Relaxed surfaces of Ta3Fe5O15 (C2/c)

Miller indices refer to the conventional cell with roughly a = 16.2 Å, b = 5.6 Å, c = 13.0 Å, beta = 104.4°. A slab's termination, or an adsorbate's site, needn't be the most stable one. Unless it was free, the lattice is the bulk crystal's, which may come from another functional.

A (001) slab (20 Fe, 60 O and 12 Ta atoms, net moment 1 μB), relaxed in r2SCAN with the first 30 atoms held:
92
Lattice="5.6124 0 0 0 15.8932 0 0 0 27.5208" pbc="T T F"
O 2.559 5.548 11.975
O 5.365 13.494 11.975
O 5.365 1.15 12.112
O 2.605 2.001 12.127
O 4.767 3.929 12.099
O 4.799 7.158 12.13
O 2.558 9.097 12.112
O 5.411 9.947 12.127
O 1.961 11.875 12.099
O 1.993 15.105 12.13
Fe 2.305 5.535 13.76
Fe 5.111 13.481 13.76
O 1.331 3.933 13.988
O 1.345 7.155 13.952
O 4.137 11.88 13.988
O 4.152 15.102 13.952
Fe 2.323 2.389 14.138
Fe 5.13 10.335 14.138
O 1.344 0.79 14.161
Fe 5.137 0.79 14.161
Fe 5.13 7.138 14.183
Fe 2.331 8.737 14.161
O 4.15 8.737 14.161
Fe 2.323 15.085 14.183
O 4.137 5.594 14.333
O 1.331 13.541 14.333
O 4.152 2.372 14.37
O 1.345 10.318 14.37
Fe 5.111 3.992 14.561
Fe 2.305 11.939 14.561
O 1.529 1.178 7.322
O 1.635 13.086 7.353
O 4.233 2.446 7.475
O 4.184 5.53 7.52
O 4.214 8.735 7.464
O 1.4 10.196 7.459
O 3.851 15.126 7.587
O 1.427 4.029 7.721
O 1.34 7.162 7.726
O 4.294 11.896 7.665
Fe 3.185 0.827 7.891
Fe 3.213 10.379 7.913
Fe 0.509 11.869 7.935
Fe 0.423 2.38 7.963
Fe 3.267 3.982 7.99
Fe 3.245 7.182 7.964
Fe 0.374 8.722 7.992
Fe 3.234 13.521 8.059
Fe 0.386 5.564 8.167
O 2.985 1.188 9.865
O 0.198 2.02 9.875
O 3.589 3.931 9.893
O 3.593 7.194 9.935
O 0.161 9.104 9.877
O 3.012 9.941 9.882
O 0.768 11.847 9.881
O 2.948 13.449 9.902
O 0.801 15.154 9.949
O 0.167 5.562 9.958
Ta 1.371 0.72 10.978
Ta 4.173 8.715 11.025
Ta 1.407 13.555 10.969
Ta 4.187 2.391 11.069
Ta 4.247 5.543 11.108
Ta 1.407 10.406 11.075
O 2.045 2.166 16.088
O 5.269 0.418 16.232
O 1.846 5.709 16.229
O 5.315 7.533 16.195
O 2.514 8.456 16.173
O 4.955 10.361 16.176
O 4.91 13.541 16.178
O 2.515 15.368 16.196
O 5.286 4.056 16.406
O 2.603 11.921 16.364
O 2.796 3.274 16.66
Ta 4.702 11.962 17.197
Ta 4.135 15.097 17.35
Ta 1.184 4.166 17.394
Ta 1.417 7.229 17.371
Ta 4.21 8.743 17.413
Ta 1.315 0.686 17.539
Fe 2.251 11.891 18.191
O 0.962 2.371 18.309
O 3.602 10.51 18.288
O 3.573 13.311 18.304
O 3.053 7.626 18.401
O 0.203 8.467 18.375
O 0.477 11.956 18.416
O 2.961 0.267 18.453
O 0.987 5.65 18.537
O 0.128 15.407 18.453

A (111) slab (30 Fe, 90 O and 18 Ta atoms), relaxed in r2SCAN with the first 72 atoms held:
138
Lattice="8.4275 0 0 -1.1116 14.1258 0 0 0 30.9221" pbc="T T F"
Ta 7.547 7.757 11.643
Ta 8.098 0.687 11.656
O 4.048 6.685 11.689
Fe 6.949 4.18 11.856
O 5.909 8.766 12.212
O 4.655 11.249 12.178
O 5.162 4.125 12.301
O -0.623 13.178 12.519
O 4.593 1.357 12.557
O 7.409 6.038 12.637
Fe 2.82 11.28 12.625
Fe 1.536 3.662 12.787
O -0.814 10.619 13.047
O 8.13 3.506 13.147
Fe 5.78 10.464 13.407
Fe 4.496 2.846 13.569
O -0.093 8.088 13.556
O 2.723 12.769 13.637
O 7.939 0.948 13.675
O 2.154 10.001 13.893
O 2.661 2.877 14.015
O 1.407 5.36 13.982
Fe 0.367 9.946 14.338
O 3.268 7.441 14.505
Ta -0.782 13.439 14.538
Ta -0.231 6.369 14.551
Fe 7.524 2.736 14.679
O 6.052 12.083 14.663
O 5.187 9.48 14.848
O 5.705 2.368 14.945
O 1.933 0.267 14.999
O 4.442 4.891 14.984
O 0.459 11.923 14.975
Fe 3.34 9.145 15.088
O 7.261 4.716 15.301
Ta 2.724 5.874 15.461
Ta 2.168 12.937 15.461
O 6.614 7.032 15.621
Fe 2.107 2.604 15.834
O 1.005 6.858 15.938
O 3.514 11.481 15.923
O 3.877 13.951 15.947
O -0.257 9.38 15.977
O 0.26 2.269 16.074
Fe 6.35 9.013 16.243
O 6.711 13.792 16.259
O 2.18 4.308 16.417
Ta 5.678 5.38 16.371
Ta 5.117 12.436 16.384
Fe 5.08 1.803 16.584
O 4.04 6.389 16.94
O 2.786 8.872 16.907
O 3.293 1.748 17.029
O 5.935 10.801 17.247
O 1.613 13.106 17.285
O 5.54 3.661 17.366
Fe 0.951 8.903 17.353
Fe 8.095 1.285 17.515
O 5.745 8.242 17.775
O 6.261 1.129 17.875
Fe 3.911 8.087 18.135
Fe 2.627 0.469 18.297
O 6.466 5.711 18.285
O 0.854 10.392 18.365
O 4.959 12.697 18.403
O 0.285 7.624 18.622
O 0.793 0.5 18.744
O 7.966 2.983 18.71
Fe 6.926 7.569 19.066
O 1.399 5.064 19.233
Ta 6.328 3.992 19.279
Ta 5.777 11.062 19.266
O 6.382 13.308 7.637
Fe 4.765 13.729 8.15
O 1.013 12.773 8.222
O 1.746 10.01 8.837
Fe -0.68 13.093 8.773
O 5.688 1.23 8.853
O 1.493 3.392 9.027
O 3.947 12.334 9.13
O 3.305 7.667 9.337
Fe 2.142 11.816 9.281
O 5.114 9.85 9.774
O 0.634 0.567 9.92
Fe 0.817 5.034 9.878
O 3.42 0.492 10.088
Ta 2.19 2.008 10.06
Ta 1.807 8.641 10.056
O 7.129 11.88 10.092
O 6.351 7.293 10.217
O 7.588 4.603 10.253
O 0.671 6.971 10.339
O 3.896 2.922 10.382
Fe 5.235 11.574 10.355
Ta 4.697 8.201 10.616
Ta 5.114 1.226 10.722
O 0.13 9.313 11.039
O 1.665 11.715 11.125
O 5.382 13.873 11.077
O 6.883 2.18 11.281
O 2.038 4.651 11.334
Fe 3.882 4.969 11.257
O 2.98 9.188 11.387
Fe -0.158 11.381 11.508
O 1.335 2.01 11.741
O 4.112 9.739 19.181
Fe 5.606 0.367 19.415
O 2.467 2.561 19.535
O 3.41 7.098 19.588
O 6.992 9.569 19.642
Fe 1.566 6.78 19.666
O 3.783 0.034 19.797
O 7.381 12.002 19.845
O 5.317 2.435 19.883
Ta 0.334 10.523 20.2
Ta 0.75 3.548 20.306
O 1.551 8.826 20.54
Fe 0.212 0.175 20.567
O 4.776 4.778 20.583
O 7.524 4.456 20.705
O 6.287 7.146 20.669
O 2.028 11.257 20.833
O 5.634 13.995 20.831
Ta 3.641 3.108 20.866
Ta 3.257 9.741 20.862
Fe 4.631 6.715 21.044
O 4.813 11.181 21.002
O 0.333 1.899 21.148
O 2.142 4.082 21.585
Fe 2.194 14.059 21.642
O 0.389 13.541 21.792
O 3.955 8.357 21.895
O 3.701 1.739 22.085
O -0.24 10.519 22.069
Fe 5.016 12.782 22.149
O 3.323 13.102 22.699
Fe -0.429 12.146 22.772
O 6.381 12.566 23.285

A (001) slab (10 Fe, 30 O and 6 Ta atoms), relaxed in r2SCAN with the first 22 atoms held:
46
Lattice="5.6124 0 0 -2.8062 7.9466 0 0 0 27.6753" pbc="T T F"
O -1.345 5.575 11.521
O 4.282 2.353 11.557
Fe 3.289 0.808 11.707
Fe -2.331 7.156 11.729
O 1.462 7.156 11.729
Fe 0.483 5.558 11.752
O 1.461 0.791 11.938
O 1.476 4.014 11.902
Fe 0.502 2.412 12.13
O 3.62 0.788 13.76
O 3.652 4.018 13.792
O 0.201 5.946 13.763
O 3.054 6.797 13.778
O 0.247 2.399 13.915
Ta 4.209 2.393 14.885
Ta -1.411 5.524 14.851
Ta 1.411 7.209 14.918
O 2.559 2.387 15.854
O 4.767 0.768 15.978
O -0.814 3.997 16.009
O 2.558 5.936 15.991
O -0.201 6.786 16.006
O 1.686 2.449 7.519
O 5.244 0.431 7.627
O 1.679 5.529 7.553
O -0.352 7.587 7.61
Ta 1.269 7.156 8.527
Ta 1.269 0.842 8.59
Ta 1.623 3.953 8.693
O 3.268 3.972 9.472
O 2.975 0.454 9.801
O 0.86 2.45 9.829
O 0.79 5.491 9.801
O -2.592 7.512 9.79
Fe 3.324 3.955 11.341
Fe 2.325 2.351 17.635
Fe -0.522 3.968 17.928
Fe 2.326 5.6 17.894
Fe -0.448 7.15 17.91
O 1.422 0.773 18.12
O 1.35 3.978 18.118
O 4.118 2.456 18.325
O -1.486 5.577 18.363
O 1.336 7.085 18.414
Fe 5.151 0.842 18.774
O -0.252 0.897 20.408

A (10-1) slab (20 Fe, 60 O and 12 Ta atoms), relaxed in r2SCAN with the first 36 atoms held:
92
Lattice="5.6124 0 0 0 17.9276 0 0 0 25.5215" pbc="T T F"
Ta 4.217 0.622 10.819
Ta 4.202 9.586 10.819
O 4.137 5.193 10.926
O 5.411 7.876 10.887
O 4.282 14.157 10.926
O 3.007 16.839 10.887
O 2.605 1.088 11.889
O 1.331 3.771 11.85
O 0.201 10.052 11.889
O 1.476 12.734 11.85
Ta 1.411 8.342 11.958
Ta 1.395 17.306 11.958
Fe 5.111 4.216 12.216
Fe 3.308 13.18 12.216
O 1.961 6.527 12.265
O 0.845 15.49 12.265
O 5.365 0.473 12.477
O 3.054 9.437 12.477
Fe 2.323 2.78 13.044
Fe 0.483 11.743 13.044
O 4.152 2.93 13.22
O 4.267 11.894 13.22
O 5.365 5.463 13.493
O 3.053 14.427 13.493
O 0.814 8.073 13.854
O 1.993 17.037 13.854
O 1.344 1.66 14.185
Fe 5.137 1.66 14.185
Ta 1.403 6.142 14.185
O 1.462 10.624 14.185
Fe 3.281 10.624 14.185
Ta 1.403 15.106 14.185
O 1.993 4.211 14.517
O 0.814 13.175 14.517
O 3.053 6.82 14.878
O 5.365 15.784 14.878
O 3.966 1.765 7.079
O 4.452 10.729 7.079
O 1.18 8.333 7.446
O 1.626 17.297 7.446
Fe 3.287 0.019 7.579
Fe 5.131 8.983 7.579
O 4.121 7.386 8.247
O 4.297 16.35 8.247
O 4.872 4.5 8.346
O 3.547 13.464 8.346
Ta 3.985 2.881 8.623
Fe 2.288 7.546 8.601
Ta 4.433 11.845 8.623
Fe 0.518 16.51 8.601
O 3.224 0.91 9.223
O 2.383 3.576 9.191
O 5.195 9.873 9.223
O 0.423 12.54 9.19
Fe 5.058 6.078 9.411
Fe 3.36 15.042 9.412
O 1.337 6.11 9.45
O 1.469 15.073 9.45
O 4.845 2.394 10.337
O 2.567 8.54 10.259
O 3.573 11.358 10.337
O 0.239 17.504 10.258
Fe 2.26 4.877 10.573
Fe 0.546 13.841 10.573
O 4.169 0.397 15.25
O 4.25 9.36 15.25
Fe 2.332 0.576 15.413
Fe 0.474 9.539 15.413
O 5.37 2.734 15.923
O 3.049 11.698 15.923
O 0.74 5.842 16.029
O 2.067 14.806 16.029
Fe 3.241 8.039 16.185
Fe 5.178 17.003 16.185
Ta 1.373 3.879 16.426
Ta 1.434 12.843 16.426
O 2.528 2.278 16.45
O 0.278 11.242 16.45
O 1.388 8.448 16.674
O 1.418 17.411 16.674
Fe 0.37 7.011 17.408
Fe 2.436 15.975 17.408
Ta 4.169 3.116 17.497
O 2.802 4.515 17.527
Ta 4.25 12.08 17.497
O 0.005 13.479 17.527
O 4.305 7.489 17.613
O 4.114 16.453 17.613
O 0.133 4.217 17.891
O 2.674 13.182 17.891
O 4.179 1.944 18.765
O 4.24 10.909 18.766

A (11-2) slab (30 Fe, 90 O and 18 Ta atoms, net moment 0.9 μB), relaxed in r2SCAN with the first 63 atoms held:
138
Lattice="8.4275 0 0 1.7095 15.8158 0 0 0 28.8019" pbc="T T F"
O 1.933 1.824 11.679
O 2.573 7.045 11.749
O 2.198 14.878 11.673
O 1.45 12.142 11.796
Fe 8.095 4.531 11.88
Ta 3.809 8.505 11.924
O 5.392 7.252 12.046
O 6.261 4.785 12.178
Fe 8.03 12.21 12.203
Ta 0.33 0.989 12.332
O 4.432 13.11 12.385
O 4.989 2.479 12.495
O 4.597 10.368 12.474
O 5.544 15.7 12.534
O 7.822 2.689 12.777
Fe 2.613 13.187 12.832
O 8.738 8.073 12.906
Fe 2.627 4.872 12.957
O 0.793 5.286 13.128
Ta 3.279 1.595 13.19
O 7.476 13.72 13.252
Fe 5.641 14.134 13.422
Fe 5.655 5.819 13.547
O 7.957 10.932 13.474
O 7.164 0.501 13.603
O 2.724 3.305 13.845
O 1.57 0.711 13.884
O 3.671 8.637 13.905
Ta 6.229 2.201 14.048
O 3.836 5.895 13.995
Fe 8.666 6.796 14.177
O 2.007 14.22 14.201
O 2.876 11.753 14.334
Ta 4.459 10.5 14.455
Fe 8.601 14.474 14.5
O 6.818 6.863 14.583
O 5.695 11.96 14.63
O 4.626 1.366 14.7
O 6.07 4.127 14.706
O 6.097 9.543 15.109
O 4.975 14.706 15.13
Fe 3.211 7.115 15.226
Ta 7.413 11.097 15.301
Fe 3.188 15.08 15.376
O 1.424 7.489 15.473
O 8.73 12.651 15.494
O 7.047 2.252 15.896
O 8.491 5.013 15.902
O 9.132 10.234 15.972
O 8.008 15.332 16.019
Fe 6.226 7.721 16.103
Ta 1.941 11.695 16.147
O 3.523 10.441 16.269
O 4.392 7.974 16.402
Fe 6.161 15.399 16.426
O 0.854 0.484 16.608
Ta 6.888 4.178 16.555
O 3.12 5.668 16.718
O 2.728 13.557 16.697
O 1.966 3.074 16.757
O 5.954 5.878 17
Fe 7.462 0.56 17.055
O 6.869 11.262 17.129
O 4.264 12.391 7.275
O 3.26 9.446 7.382
Fe 4.563 10.598 7.982
O 5.36 15.027 7.979
O 6.286 10.002 8.133
Fe 1.752 9.042 8.224
O 7.309 12.698 8.265
O 8.632 15.228 8.341
Fe 2.505 0.894 8.426
O 1.152 2.227 8.46
Ta 4.034 13.528 8.682
O 2.997 15.263 8.714
O 9.386 10.606 8.953
Ta 6.983 14.413 8.96
Fe 7.497 11.013 9.065
O 1.437 7.607 9.214
Fe 8.022 2.572 9.342
O 3.58 2.12 9.368
O 5.675 6.062 9.435
O 2.237 13.127 9.423
O 3.986 11.401 9.688
O 6.211 3.158 9.789
Ta 9.768 14.827 9.848
O 5.392 13.514 9.993
O 5.161 0.138 10.166
Fe 2.256 3.201 10.191
O 4.773 8.736 10.221
O 7.703 8.855 10.331
Fe 2.083 11.264 10.287
O 0.51 3.871 10.394
Ta 6.272 7.562 10.371
O 7.973 0.999 10.485
Fe 5.071 1.832 10.541
Fe 5.255 4.607 10.531
O 8.276 13.867 10.488
O 7.94 6.426 10.944
O 6.897 11.453 10.869
O 3.446 4.383 11.112
Ta 9.262 7.863 11.093
O 2.229 9.468 11.158
Fe 5.135 11.812 11.212
Fe 9.192 8.103 17.204
O 3.907 1.188 17.341
O 7.353 8.464 17.361
Ta 1.279 4.711 17.645
Fe 2.035 1.541 17.676
O 5.34 3.676 18.006
O 6.038 14.478 17.998
O 8.062 3.891 18.104
Ta 4.26 5.39 18.139
O 0.842 6.491 18.057
Fe 3.924 8.642 18.101
O 1.857 11.808 18.169
O 9.317 14.802 18.204
O 2.045 8.971 18.35
Fe 6.743 10.033 18.453
O 6.8 1.263 18.589
Fe 5.044 1.878 18.625
Ta 2.572 13.651 18.742
O 3.557 15.412 18.776
O 5.008 9.792 18.948
O 2.724 4.595 18.959
O 4.339 6.989 19.021
O 1.827 2.064 19.347
Fe 1.342 10.376 19.265
O 8.09 10.191 19.638
O 4.199 13.086 19.591
Ta 5.468 14.554 19.836
O 4.948 0.509 19.914
Ta 8.504 15.313 19.881
O 9.89 13.749 20.236
Fe 1.382 0.64 20.429
O 7.146 14.004 20.531
O 7.974 0.464 20.911
O 4.453 15.487 21.175
